Relaxed structures from a DFT study of B substituting for Si at the coincidence interface of C54 TiSi2(001) with Ti-terminated TiN(111)

They can include metastable forms and reference structures, such as a clean host or a free molecule. Learned potentials proposed many of the starting structures, and made any amorphous part.

A periodic cell (BN57Si83Ti118), relaxed in r2SCAN with the first 59 atoms held:
259
Lattice="11.873 4.1324 0 2.3153 12.3972 0 -0.4881 -0.3071 22.7451" pbc="T T T"
N 1.489 0.721 18.71
N 5.993 2.881 18.668
N 3.136 3.07 18.7
N 7.623 5.269 18.695
N 4.684 5.479 18.718
N 9.222 7.666 18.739
N 3.45 8.088 18.72
N 10.833 10.036 18.676
N 7.937 10.29 18.726
N 2.166 10.709 18.737
N 12.441 12.46 18.709
N 9.554 12.662 18.678
N 6.671 12.865 18.701
N 11.152 15.067 18.676
N 10.489 5.062 18.759
N 1.853 5.725 18.753
N 12.097 7.457 18.769
N 6.315 7.886 18.763
N 5.061 10.464 18.775
Ti 6.109 4.567 19.762
Ti 10.93 11.698 19.77
Ti 0.026 -0.016 19.913
Ti 4.564 2.109 19.883
Ti 1.655 2.391 19.912
Ti 8.968 4.285 19.94
Ti 7.717 6.919 19.888
Ti 4.81 7.104 19.927
Ti 12.232 9.164 19.925
Ti 9.324 9.356 19.869
Ti 3.497 9.743 19.923
Ti 8.077 11.992 19.931
Ti 5.141 12.143 19.874
Ti 12.467 14.15 19.894
Ti 9.672 14.332 19.906
Ti 3.227 4.673 19.955
Ti 10.572 6.721 20.025
Ti 1.941 7.447 19.95
Ti 6.492 9.552 20.028
Si 1.203 1.204 22.134
Si 3.486 2.709 22.093
Si 8.522 5.519 22.101
Si 6.182 6.657 22.086
Si 1.659 9.376 22.079
Si 10.833 9.557 22.088
Si 8.543 10.79 22.101
Si 3.856 11.013 22.117
Si 8.488 13.602 22.071
Si 10.798 15.091 22.109
Si 3.765 5.577 22.229
Si 1.316 6.602 22.236
Ti 6.071 3.892 22.257
Ti 1.279 3.96 22.319
Ti 10.782 3.991 22.339
Ti 3.899 8.213 22.34
Ti 8.494 8.15 22.325
Ti 6.212 12.269 22.303
Ti 10.915 12.4 22.256
Si 10.831 6.714 22.496
Si 6.184 9.599 22.482
Ti 5.387 2.248 1.53
Ti 12.521 14.645 1.534
Si 7.819 3.647 1.6
Si 3.043 3.659 1.637
Si 5.328 4.99 1.602
Ti 7.764 6.375 1.619
Si 2.998 9.091 1.629
Ti 10.144 10.511 1.604
Si 3.03 11.886 1.622
Si 12.57 11.906 1.604
Si 5.316 13.261 1.587
Si 10.076 13.252 1.575
Ti 0.676 2.22 1.713
Si 10.091 5.024 1.675
Ti 3.011 6.374 1.684
Si 5.439 7.755 1.716
Si 10.141 7.768 1.725
Si 7.772 9.104 1.715
Si 12.462 9.117 1.67
Ti 5.358 10.527 1.696
Si 7.806 11.861 1.665
Si 10.102 11.932 3.748
Si 7.629 13.268 3.743
Si 12.384 13.275 3.737
Si 0.541 0.825 3.792
Ti 2.961 2.24 3.758
Si 0.611 3.645 3.787
Si 5.385 3.624 3.75
Si 10.132 3.629 3.765
Si 2.926 4.984 3.789
Si 7.66 4.967 3.78
Ti 5.327 6.352 3.803
Ti 10.075 6.371 3.829
Si 7.729 7.747 3.817
Si 2.975 7.771 3.795
Si 5.298 9.109 3.796
Si 10.028 9.149 3.791
Ti 2.929 10.51 3.763
Ti 7.693 10.519 3.811
Ti 12.441 10.537 3.769
Si 5.356 11.927 3.789
Ti 10.036 14.647 3.753
Si 4.194 1.594 5.9
Si 1.722 2.903 5.88
Si 6.473 2.929 5.927
Ti 4.13 4.307 5.918
Ti 8.894 4.317 5.931
Si 1.76 5.71 5.885
Si 4.079 7.061 5.91
Ti 6.483 8.44 5.931
Ti 11.235 8.447 5.879
Ti 1.725 8.474 5.901
Si 4.128 9.843 5.89
Si 8.886 9.85 5.943
Si 6.437 11.18 5.927
Si 11.19 11.216 5.884
Ti 4.1 12.598 5.881
Ti 8.846 12.59 5.89
Si 11.264 13.987 5.91
Si 13.559 15.336 5.92
Si 6.55 5.694 5.954
Si 11.31 5.693 5.95
Si 8.823 7.042 5.951
Si 3.99 11.191 7.924
Ti 1.719 4.297 7.969
Si 1.625 7.046 7.997
Si 11.138 7.104 8.01
Ti 4.039 8.457 8.022
Si 11.145 9.848 7.965
Ti 6.359 12.605 8.04
Si 8.819 13.942 8.046
Si 11.072 15.314 8.046
Si 1.719 1.553 8.071
Si 4.041 2.936 8.086
Ti 11.247 4.302 8.14
Si 4.093 5.724 8.059
Si 8.891 5.704 8.114
Si 6.369 7.072 8.086
Ti 8.79 8.456 8.092
Si 1.719 9.859 8.07
Si 6.428 9.854 8.09
Si 8.718 11.213 8.057
Ti 11.148 12.571 8.081
Ti 6.431 4.329 8.161
Si 12.324 9.138 9.914
Ti 5.353 2.246 10.132
Ti 0.426 2.354 10.097
Ti 2.761 6.313 10.111
Ti 10.004 10.485 10.128
Ti 4.947 10.609 10.128
Ti 12.248 14.717 10.128
Ti 7.555 6.268 10.171
Si 5.275 7.954 10.189
Si 2.751 8.871 10.23
Si 7.331 11.927 10.183
Si 2.846 1.023 10.325
Si 2.76 3.599 10.294
Si 7.655 3.62 10.349
Si 10.073 5.04 10.322
Si 9.949 7.838 10.344
Si 7.725 9.012 10.332
Si 12.329 11.9 10.342
Si 9.85 13.06 10.338
Si 5.012 5.145 10.371
B 2.442 10.669 10.977
Ti -0.008 -0.049 12.399
Ti 12.216 9.104 12.393
Ti 1.676 2.351 12.517
Ti 8.987 4.312 12.515
Ti 6.189 4.52 12.541
Ti 3.303 4.768 12.51
Ti 10.62 6.645 12.485
Ti 4.876 7.066 12.497
Ti 6.441 9.52 12.463
Ti 10.961 11.759 12.543
Ti 8.186 11.974 12.487
Ti 9.737 14.388 12.491
Ti 4.484 2.146 12.594
Ti 1.993 7.397 12.551
Ti 9.351 9.303 12.58
Ti 3.629 9.773 12.587
Ti 5.255 12.129 12.564
Ti 12.666 14.101 12.613
Ti 7.768 6.966 12.657
N 3.006 1.404 13.736
N 0.148 1.637 13.698
N 4.639 3.817 13.72
N 1.747 4.042 13.666
N 9.138 5.985 13.733
N 6.253 6.201 13.736
N 3.36 6.423 13.722
N 10.751 8.365 13.685
N 7.844 8.627 13.75
N 4.999 8.776 13.722
N 12.355 10.768 13.678
N 9.483 10.985 13.723
N 6.631 11.201 13.687
N 3.717 11.44 13.715
N 11.098 13.402 13.725
N 8.216 13.615 13.708
N 12.732 15.786 13.709
N 7.527 3.599 13.756
N 2.138 9.031 13.76
Ti 1.51 0.7 14.935
Ti 6.011 2.876 14.933
Ti 3.118 3.082 14.942
Ti 10.506 5.046 14.933
Ti 4.746 5.477 14.938
Ti 1.855 5.69 14.911
Ti 12.118 7.451 14.905
Ti 10.868 10.05 14.914
Ti 7.965 10.27 14.937
Ti 5.114 10.477 14.948
Ti 12.48 12.441 14.949
Ti 9.589 12.672 14.925
Ti 6.704 12.867 14.941
Ti 11.208 15.053 14.948
Ti 7.633 5.267 14.956
Ti 9.249 7.666 14.97
Ti 6.359 7.882 14.966
Ti 3.488 8.084 14.959
Ti 2.234 10.707 14.963
N 0.008 -0.016 16.228
N 4.497 2.147 16.206
N 1.613 2.371 16.215
N 9.013 4.336 16.219
N 6.112 4.547 16.209
N 3.226 4.763 16.209
N 10.626 6.714 16.22
N 7.744 6.937 16.236
N 4.849 7.15 16.231
N 1.971 7.367 16.215
N 12.231 9.104 16.206
N 9.35 9.322 16.22
N 6.467 9.539 16.239
N 3.594 9.76 16.235
N 10.961 11.715 16.201
N 8.075 11.937 16.211
N 5.198 12.148 16.218
N 12.586 14.12 16.219
N 9.697 14.328 16.204
Ti 2.989 1.423 17.49
Ti 0.12 1.657 17.515
Ti 7.501 3.608 17.462
Ti 4.596 3.823 17.474
Ti 1.727 4.042 17.508
Ti 9.114 5.995 17.518
Ti 6.215 6.218 17.487
Ti 3.342 6.422 17.508
Ti 10.733 8.381 17.504
Ti 7.825 8.6 17.526
Ti 4.958 8.829 17.535
Ti 2.063 9.041 17.501
Ti 12.342 10.772 17.476
Ti 9.448 10.981 17.463
Ti 6.57 11.202 17.515
Ti 3.691 11.434 17.499
Ti 11.07 13.394 17.47
Ti 8.194 13.605 17.476
Ti 12.693 15.79 17.511

A periodic cell (BN57Si83Ti118), relaxed in r2SCAN with the first 59 atoms held:
259
Lattice="11.873 4.1324 0 2.3153 12.3972 0 -0.4881 -0.3071 22.7451" pbc="T T T"
N 1.489 0.721 18.71
N 5.993 2.881 18.668
N 3.136 3.07 18.7
N 7.623 5.269 18.695
N 4.684 5.479 18.718
N 9.222 7.666 18.739
N 3.45 8.088 18.72
N 10.833 10.036 18.676
N 7.937 10.29 18.726
N 2.166 10.709 18.737
N 12.441 12.46 18.709
N 9.554 12.662 18.678
N 6.671 12.865 18.701
N 11.152 15.067 18.676
N 10.489 5.062 18.759
N 1.853 5.725 18.753
N 12.097 7.457 18.769
N 6.315 7.886 18.763
N 5.061 10.464 18.775
Ti 6.109 4.567 19.762
Ti 10.93 11.698 19.77
Ti 0.026 -0.016 19.913
Ti 4.564 2.109 19.883
Ti 1.655 2.391 19.912
Ti 8.968 4.285 19.94
Ti 7.717 6.919 19.888
Ti 4.81 7.104 19.927
Ti 12.232 9.164 19.925
Ti 9.324 9.356 19.869
Ti 3.497 9.743 19.923
Ti 8.077 11.992 19.931
Ti 5.141 12.143 19.874
Ti 12.467 14.15 19.894
Ti 9.672 14.332 19.906
Ti 3.227 4.673 19.955
Ti 10.572 6.721 20.025
Ti 1.941 7.447 19.95
Ti 6.492 9.552 20.028
Si 1.203 1.204 22.134
Si 3.486 2.709 22.093
Si 8.522 5.519 22.101
Si 6.182 6.657 22.086
Si 1.659 9.376 22.079
Si 10.833 9.557 22.088
Si 8.543 10.79 22.101
Si 3.856 11.013 22.117
Si 8.488 13.602 22.071
Si 10.798 15.091 22.109
Si 3.765 5.577 22.229
Si 1.316 6.602 22.236
Ti 6.071 3.892 22.257
Ti 1.279 3.96 22.319
Ti 10.782 3.991 22.339
Ti 3.899 8.213 22.34
Ti 8.494 8.15 22.325
Ti 6.212 12.269 22.303
Ti 10.915 12.4 22.256
Si 10.831 6.714 22.496
Si 6.184 9.599 22.482
Ti 5.417 2.251 1.525
Ti 12.55 14.639 1.542
Si 7.854 3.645 1.594
Si 3.075 3.666 1.63
Si 5.359 4.995 1.606
Ti 7.799 6.373 1.622
Si 3.026 9.095 1.642
Ti 10.177 10.507 1.608
Si 3.057 11.887 1.627
Si 7.843 11.862 1.644
Si 12.603 11.903 1.607
Si 10.11 13.24 1.594
Si 5.345 13.263 1.593
Ti 0.702 2.225 1.726
Si 10.126 5.016 1.695
Ti 3.044 6.379 1.686
Si 5.475 7.758 1.708
Si 10.17 7.768 1.728
Si 7.8 9.103 1.712
Si 12.5 9.119 1.699
Ti 5.387 10.531 1.702
Si 5.481 3.621 3.742
Si 7.722 13.265 3.72
Si 0.642 0.82 3.825
Ti 3.052 2.246 3.75
Si 0.695 3.645 3.825
Si 10.234 3.62 3.782
Si 3.013 4.983 3.791
Si 7.763 4.961 3.791
Ti 5.424 6.347 3.802
Ti 10.176 6.364 3.839
Si 7.83 7.743 3.814
Si 3.065 7.77 3.803
Si 5.383 9.111 3.805
Si 10.146 9.137 3.804
Ti 3.023 10.51 3.788
Ti 7.785 10.517 3.786
Ti 12.53 10.536 3.803
Si 5.43 11.934 3.793
Si 10.224 11.918 3.758
Si 12.475 13.259 3.759
Ti 10.137 14.643 3.756
Ti 8.963 12.587 5.847
Si 4.31 1.592 5.859
Si 1.838 2.876 5.901
Si 6.6 2.926 5.927
Ti 4.247 4.305 5.912
Si 1.873 5.678 5.903
Si 4.188 7.047 5.91
Ti 6.596 8.415 5.925
Ti 1.832 8.457 5.922
Si 4.245 9.831 5.91
Si 8.973 9.806 5.876
Si 6.558 11.176 5.888
Ti 4.214 12.568 5.942
Si 11.375 13.974 5.922
Ti 9.009 4.307 5.95
Si 6.668 5.681 5.953
Si 11.427 5.686 5.966
Si 8.944 7.032 5.964
Ti 11.339 8.476 5.957
Si 11.334 11.115 6.033
Si 13.662 15.318 5.966
B 11.024 10.016 7.93
Si 9.029 11.171 7.915
Ti 1.97 4.239 7.983
Si 1.794 7.014 7.978
Si 11.331 7.105 8.038
Ti 4.239 8.437 8.022
Si 6.66 9.844 8.007
Ti 6.568 12.599 7.96
Si 9.028 13.918 7.999
Si 1.941 1.547 8.11
Si 4.256 2.902 8.051
Si 4.262 5.727 8.066
Si 9.048 5.701 8.117
Si 6.553 7.042 8.092
Ti 9.009 8.463 8.083
Si 1.926 9.812 8.113
Si 4.19 11.149 8.068
Ti 11.35 12.57 8.097
Si 11.305 15.304 8.11
Ti 6.607 4.31 8.163
Ti 11.426 4.312 8.172
Si 12.212 9.25 9.552
Si 7.858 11.918 9.901
Ti 0.589 2.323 10.13
Ti 5.58 2.26 10.097
Ti 2.787 6.197 10.087
Ti 10.139 10.519 10.057
Ti 5.513 10.559 10.117
Ti 7.767 6.259 10.185
Si 5.545 7.936 10.208
Ti 12.587 14.739 10.193
Si 2.992 3.452 10.343
Si 7.866 3.575 10.331
Si 3.05 8.843 10.256
Si 7.845 9.117 10.342
Si 3.318 11.838 10.345
Si 10.14 13.132 10.342
Si 5.632 13.286 10.307
Si 10.206 5.05 10.367
Si 5.109 5.165 10.359
Si 10.141 7.905 10.358
Si 12.464 11.914 10.366
Ti 12.175 9.141 12.275
Ti 8.088 11.947 12.394
Ti 4.449 2.149 12.519
Ti 8.996 4.336 12.528
Ti 6.199 4.514 12.536
Ti 3.288 4.786 12.511
Ti 10.598 6.681 12.498
Ti 4.848 7.089 12.475
Ti 1.987 7.425 12.508
Ti 6.432 9.501 12.515
Ti 3.557 9.859 12.49
Ti 5.138 12.136 12.528
Ti 9.697 14.38 12.493
Ti -0.084 0.025 12.551
Ti 1.647 2.389 12.57
Ti 9.341 9.313 12.566
Ti 10.945 11.749 12.551
Ti 7.735 6.969 12.666
Ti 12.557 14.1 12.686
N 1.724 4.072 13.641
N 2.989 1.412 13.722
N 0.119 1.667 13.732
N 4.627 3.822 13.693
N 6.223 6.206 13.72
N 3.342 6.442 13.709
N 10.743 8.386 13.681
N 4.938 8.807 13.682
N 2.107 9.051 13.725
N 12.347 10.772 13.655
N 9.439 11.001 13.688
N 6.569 11.207 13.666
N 3.655 11.463 13.739
N 11.04 13.396 13.743
N 8.177 13.601 13.675
N 7.515 3.599 13.756
N 9.112 6.006 13.755
N 7.832 8.63 13.756
N 12.672 15.786 13.769
Ti 1.492 0.709 14.95
Ti 5.98 2.876 14.911
Ti 3.112 3.095 14.937
Ti 4.733 5.491 14.93
Ti 1.835 5.698 14.89
Ti 12.102 7.469 14.91
Ti 3.453 8.107 14.936
Ti 10.851 10.059 14.896
Ti 7.94 10.278 14.927
Ti 5.067 10.485 14.925
Ti 12.457 12.444 14.948
Ti 9.56 12.664 14.912
Ti 6.675 12.871 14.906
Ti 10.482 5.065 14.963
Ti 7.604 5.273 14.959
Ti 9.225 7.684 14.97
Ti 6.33 7.886 14.962
Ti 2.201 10.708 14.971
Ti 11.173 15.057 14.971
N -0.008 -0.008 16.24
N 4.484 2.146 16.195
N 1.605 2.385 16.217
N 8.993 4.341 16.23
N 6.096 4.546 16.204
N 3.213 4.769 16.2
N 10.614 6.729 16.228
N 7.725 6.947 16.232
N 4.831 7.158 16.221
N 1.961 7.371 16.209
N 12.22 9.119 16.201
N 9.335 9.333 16.213
N 6.446 9.546 16.227
N 3.577 9.763 16.231
N 10.941 11.717 16.196
N 8.053 11.939 16.202
N 5.187 12.152 16.214
N 12.568 14.118 16.229
N 9.671 14.325 16.204
Ti 2.985 1.428 17.487
Ti 0.116 1.663 17.525
Ti 7.49 3.608 17.465
Ti 4.591 3.826 17.466
Ti 1.724 4.048 17.508
Ti 9.105 6 17.52
Ti 6.207 6.221 17.485
Ti 3.338 6.424 17.499
Ti 10.728 8.388 17.502
Ti 7.818 8.603 17.525
Ti 4.952 8.83 17.53
Ti 2.059 9.042 17.5
Ti 12.336 10.778 17.468
Ti 9.441 10.982 17.459
Ti 6.562 11.205 17.509
Ti 3.685 11.436 17.497
Ti 11.061 13.391 17.473
Ti 8.184 13.604 17.468
Ti 12.685 15.791 17.52

A slab (BN57Si83Ti118, net moment 9.8 μB), relaxed in r2SCAN with the first 59 atoms held:
259
Lattice="11.873 4.1324 0 2.3153 12.3972 0 0 0 33.44" pbc="T T F"
N 5.993 2.881 12.629
N 10.833 10.036 12.637
N 9.554 12.662 12.638
N 11.152 15.067 12.637
N 1.489 0.721 12.671
N 3.136 3.07 12.661
N 10.489 5.062 12.72
N 7.623 5.269 12.656
N 4.684 5.479 12.679
N 1.853 5.725 12.714
N 12.097 7.457 12.729
N 9.222 7.666 12.7
N 6.315 7.886 12.724
N 3.45 8.088 12.681
N 7.937 10.29 12.687
N 5.061 10.464 12.736
N 2.166 10.709 12.698
N 12.441 12.46 12.67
N 6.671 12.865 12.661
Ti 6.109 4.567 13.722
Ti 10.93 11.698 13.731
Ti 4.564 2.109 13.843
Ti 7.717 6.919 13.849
Ti 9.324 9.356 13.83
Ti 5.141 12.143 13.834
Ti 1.655 2.391 13.873
Ti 8.968 4.285 13.901
Ti 3.227 4.673 13.916
Ti 4.81 7.104 13.888
Ti 1.941 7.447 13.91
Ti 12.232 9.164 13.885
Ti 3.497 9.743 13.884
Ti 8.077 11.992 13.892
Ti 2.341 12.381 13.874
Ti 12.467 14.15 13.855
Ti 9.672 14.332 13.866
Ti 10.572 6.721 13.986
Ti 6.492 9.552 13.988
Si 6.182 6.657 16.047
Si 10.833 9.557 16.049
Si 13.532 13.508 16.039
Si 8.488 13.602 16.032
Si 1.203 1.204 16.094
Si 3.486 2.709 16.054
Si 8.522 5.519 16.061
Si 8.543 10.79 16.062
Si 3.856 11.013 16.078
Si 10.798 15.091 16.07
Ti 6.071 3.892 16.218
Si 3.765 5.577 16.19
Si 1.316 6.602 16.196
Ti 10.915 12.4 16.217
Ti 1.279 3.96 16.28
Ti 10.782 3.991 16.3
Ti 3.899 8.213 16.301
Ti 8.494 8.15 16.286
Ti 6.212 12.269 16.264
Si 6.184 9.599 16.443
Si 10.831 6.714 16.457
Ti 4.488 2.155 6.504
Ti 1.608 2.373 6.51
Ti 8.991 4.333 6.507
Ti 6.106 4.551 6.503
Ti 3.222 4.767 6.507
Ti 10.603 6.722 6.513
Ti 7.722 6.941 6.51
Ti 4.84 7.161 6.512
Ti 1.958 7.377 6.51
Ti 12.215 9.114 6.511
Ti 9.335 9.328 6.511
Ti 6.455 9.549 6.514
Ti 3.575 9.77 6.515
Ti 10.95 11.723 6.502
Ti 8.069 11.939 6.505
Ti 5.189 12.158 6.512
Ti 2.312 12.38 6.511
Ti 12.569 14.12 6.505
Ti 9.687 14.336 6.499
N 2.988 1.429 7.669
N 7.487 3.607 7.662
N 4.602 3.824 7.662
N 1.723 4.041 7.671
N 11.983 5.781 7.675
N 9.105 5.998 7.674
N 6.219 6.217 7.67
N 3.337 6.436 7.67
N 10.717 8.386 7.674
N 7.835 8.604 7.674
N 4.955 8.823 7.676
N 2.077 9.044 7.672
N 12.332 10.782 7.669
N 9.449 10.995 7.666
N 6.569 11.213 7.671
N 3.691 11.435 7.677
N 11.066 13.393 7.661
N 8.183 13.608 7.662
N 12.685 15.787 7.67
Ti 1.488 0.704 8.904
Ti 5.984 2.88 8.884
Ti 3.102 3.097 8.897
Ti 10.485 5.057 8.91
Ti 7.602 5.276 8.893
Ti 4.717 5.49 8.892
Ti 1.841 5.707 8.904
Ti 12.099 7.447 8.909
Ti 9.216 7.665 8.908
Ti 6.334 7.882 8.91
Ti 3.455 8.1 8.91
Ti 10.832 10.054 8.895
Ti 7.947 10.27 8.903
Ti 5.069 10.488 8.909
Ti 2.19 10.711 8.903
Ti 12.447 12.45 8.89
Ti 9.564 12.664 8.885
Ti 6.682 12.879 8.895
Ti 11.183 15.062 8.893
N 4.486 2.15 10.164
N 1.604 2.374 10.187
N 8.989 4.336 10.173
N 6.1 4.553 10.16
N 3.214 4.766 10.177
N 10.604 6.72 10.19
N 7.723 6.94 10.186
N 4.831 7.161 10.185
N 1.955 7.378 10.178
N 12.216 9.111 10.184
N 9.331 9.321 10.183
N 6.448 9.542 10.194
N 3.571 9.766 10.191
N 10.947 11.72 10.165
N 8.058 11.936 10.171
N 5.184 12.152 10.183
N 12.565 14.125 10.172
N 9.678 14.332 10.156
N 14.18 16.515 10.19
Ti 7.493 3.609 11.426
Ti 4.593 3.826 11.432
Ti 6.208 6.224 11.443
Ti 12.336 10.777 11.444
Ti 9.438 10.984 11.431
Ti 11.062 13.396 11.428
Ti 8.186 13.605 11.437
Ti 2.983 1.427 11.451
Ti 1.724 4.044 11.482
Ti 11.985 5.787 11.489
Ti 9.107 5.996 11.475
Ti 3.337 6.426 11.472
Ti 10.722 8.379 11.472
Ti 7.82 8.6 11.484
Ti 4.952 8.828 11.498
Ti 2.057 9.044 11.458
Ti 6.563 11.204 11.478
Ti 3.681 11.436 11.461
Ti 12.684 15.79 11.473
Ti 4.931 1.939 18.241
Ti 12.07 14.346 18.237
Si 2.591 3.347 18.342
Si 7.369 3.343 18.296
Si 4.871 4.681 18.312
Ti 7.311 6.071 18.319
Si 2.541 8.796 18.335
Ti 9.694 10.208 18.313
Si 2.582 11.595 18.324
Si 12.117 11.602 18.306
Si 4.853 12.963 18.313
Si 9.622 12.951 18.292
Si 9.637 4.722 18.387
Ti 2.557 6.07 18.387
Ti 12.091 6.053 18.423
Si 4.992 7.454 18.401
Si 9.686 7.466 18.431
Si 7.315 8.812 18.419
Si 12.01 8.809 18.394
Ti 4.902 10.232 18.406
Si 7.357 11.561 18.362
Si 12.002 12.968 20.434
Ti 9.65 14.344 20.45
Si 0.161 0.522 20.518
Ti 2.579 1.94 20.499
Si 4.998 3.317 20.452
Si 2.536 4.68 20.501
Si 7.27 4.66 20.476
Ti 4.943 6.049 20.495
Ti 9.69 6.065 20.538
Si 7.348 7.444 20.502
Si 2.586 7.47 20.485
Si 12.099 7.469 20.515
Si 4.902 8.809 20.493
Si 9.657 8.837 20.507
Ti 2.543 10.211 20.474
Ti 7.305 10.216 20.513
Ti 12.063 10.226 20.483
Si 4.955 11.633 20.5
Si 9.721 11.625 20.456
Si 7.238 12.959 20.455
Si 12.067 15.72 20.458
Si 1.353 2.618 22.633
Si 6.11 2.61 22.625
Ti 3.764 3.994 22.608
Ti 8.525 4.013 22.604
Si 1.399 5.386 22.623
Si 6.168 5.381 22.642
Si 3.704 6.746 22.581
Si 8.461 6.757 22.643
Ti 6.111 8.112 22.596
Ti 10.87 8.139 22.62
Si 3.754 9.538 22.582
Si 8.505 9.519 22.634
Si 6.09 10.912 22.633
Si 10.83 10.888 22.581
Ti 3.728 12.281 22.63
Ti 8.476 12.287 22.596
Ti 13.228 12.282 22.592
Si 6.136 13.645 22.644
Si 10.889 13.675 22.566
Si 13.191 15.029 22.622
Si 10.935 5.393 22.652
Si 6.032 9.488 24.632
Si 3.72 5.421 24.716
Si 8.488 5.402 24.747
Si 1.306 6.775 24.743
Ti 3.739 8.139 24.699
Si 10.846 9.554 24.731
Si 3.758 10.871 24.726
Si 8.554 10.926 24.684
Ti 10.875 12.291 24.714
Si 13.307 13.635 24.738
Si 10.881 15.009 24.71
Si 1.448 1.244 24.773
Si 3.764 2.63 24.752
Ti 1.342 4.009 24.81
Ti 6.136 3.996 24.83
Ti 10.929 4.011 24.844
Si 6.037 6.752 24.793
Si 10.817 6.779 24.757
Ti 8.43 8.157 24.81
Ti 6.153 12.249 24.848
Si 8.544 13.626 24.807
B 7.322 10.055 26.041
Ti 12.064 6.102 26.826
Ti 5.053 10.19 26.831
Ti 12.163 14.369 26.837
Ti 5.036 2.036 26.852
Si 7.567 3.118 26.858
Si 2.716 3.27 26.864
Si 4.724 4.815 26.853
Si 9.503 4.78 26.873
Ti 7.215 6.007 26.875
Ti 2.467 6.053 26.873
Si 4.805 7.517 26.945
Si 9.792 7.502 26.92
Si 2.618 8.773 26.894
Si 11.87 8.973 26.878
Ti 9.576 10.253 26.862
Si 2.801 11.49 26.862
Si 12.071 11.661 26.87
Si 4.826 13.035 26.912
Si 9.68 12.93 26.955
Si 7.615 8.531 27.358
